Crystal record: AgTlSe2O8 (C2/m)

AgTlSe2O8 was modelled from AgInSe2O8 (C2/m; itself a constructed crystal) by replacing In by Tl.

r2SCAN: meta-GGA DFT (our DFT code), gave the structure
HSE06: hybrid DFT (VASP), at the r2SCAN geometry
PBEsol: plane-wave DFT (our DFT code), relaxed for itself
PET-MAD-S 1.6: machine-learned potential, relaxed for itself

Computing times, on virtual CPUs of a shared AMD EPYC server
Method | k-points | One run
r2SCAN (our DFT code) | 5×5×3 | 45 s on 1 CPU
PBEsol (our DFT code) | 5×5×3 | 24 s on 1 CPU
MS2 (VASP) | 5×5×3 | not given
TASK (VASP) | 5×5×3 | not given
r2SCAN0 (our DFT code) | 3×3×2 | 68 s on 1 CPU
HSE06 (VASP) | 3×3×2 | not given
PET-MAD-S 1.6 | n/a | under 1 s on 1 CPU
One run is the wall time to compute the 12-atom cell from scratch, at fixed geometry with those k-points, plus any analysis of its bands, orbitals and charges, which differs between methods. Semilocal runs correct the energies, forces and stresses of HSE06 (VASP) for a coarse k-mesh, and a single run's time leaves them out.

Spin-orbit coupling is left out of the properties listed below, though the crystal holds Tl. The HSE06 k-mesh is coarse, which can put its gap about 0.05 eV off.

Monoclinic, C2/m (No. 12), with a = 8.454 Å, b = 5.692 Å, c = 7.513 Å, β = 90.9°
O 4i (0.261, 0, 0.544), 4i (0.733, 0, 0.084), 8j (0.019, 0.262, 0.273)
Se 4i (0.635, 0, 0.267)
Ag 2a (0, 0, 0)
Tl 2c (0, 0, 1/2)

Tl has 6 O at 2.23 to 2.28 Å; Ag has 6 O at 2.35 to 2.54 Å; Se has 4 O at 1.61 to 1.67 Å.

Property | r2SCAN | HSE06 | PBEsol | PET-MAD-S 1.6
Band gap (eV) | 0.49 | 1.57 | 0.00 | n/a
Formation energy (eV/atom) | −0.642 | n/a | −0.600 | n/a
Volume per atom (Å³) | 15.06 | n/a | 15.18 | 15.14
Bulk modulus (GPa) | n/a | n/a | 36 | 32
Harmonic-mean electron mass (m_e) | 0.432 | 0.431 | n/a | n/a
Shear modulus (GPa) | n/a | n/a | 15 | 15

In r2SCAN the valence edge is mainly Ag d and O p. r2SCAN0 typically makes a semiconductor's gap 0.7 eV too wide. The hybrid r2SCAN0 in our DFT code disagrees on the band gap, giving 2.57 eV.

At 0 K, r2SCAN finds no imaginary vibration at the zone centre.